Relaxed structures: Y3GaN4

In Y3GaN4, every Y atom was replaced by Al, Sc, La or Lu. Each began in the structure of Y3GaN4, and the atoms and the lattice relaxed within its symmetry.

Y3GaN4 (Pm-3m), unstable to distortion according to a learned potential, relaxed in PBEsol (VASP):
{"group": "Pm-3m", "cell": {"a": 4.761}, "sites": [["Ga", "1b", 0.5, 0.5, 0.5], ["N", "1a", 0, 0, 0], ["N", "3c", 0, 0.5, 0.5], ["Y", "3d", 0, 0, 0.5]]}

Lu3GaN4 (Pm-3m), held on the lattice of Y3GaN4, relaxed in PBEsol (VASP):
{"group": "Pm-3m", "cell": {"a": 4.761}, "sites": [["Ga", "1b", 0.5, 0.5, 0.5], ["Lu", "3d", 0, 0, 0.5], ["N", "1a", 0, 0, 0], ["N", "3c", 0, 0.5, 0.5]]}
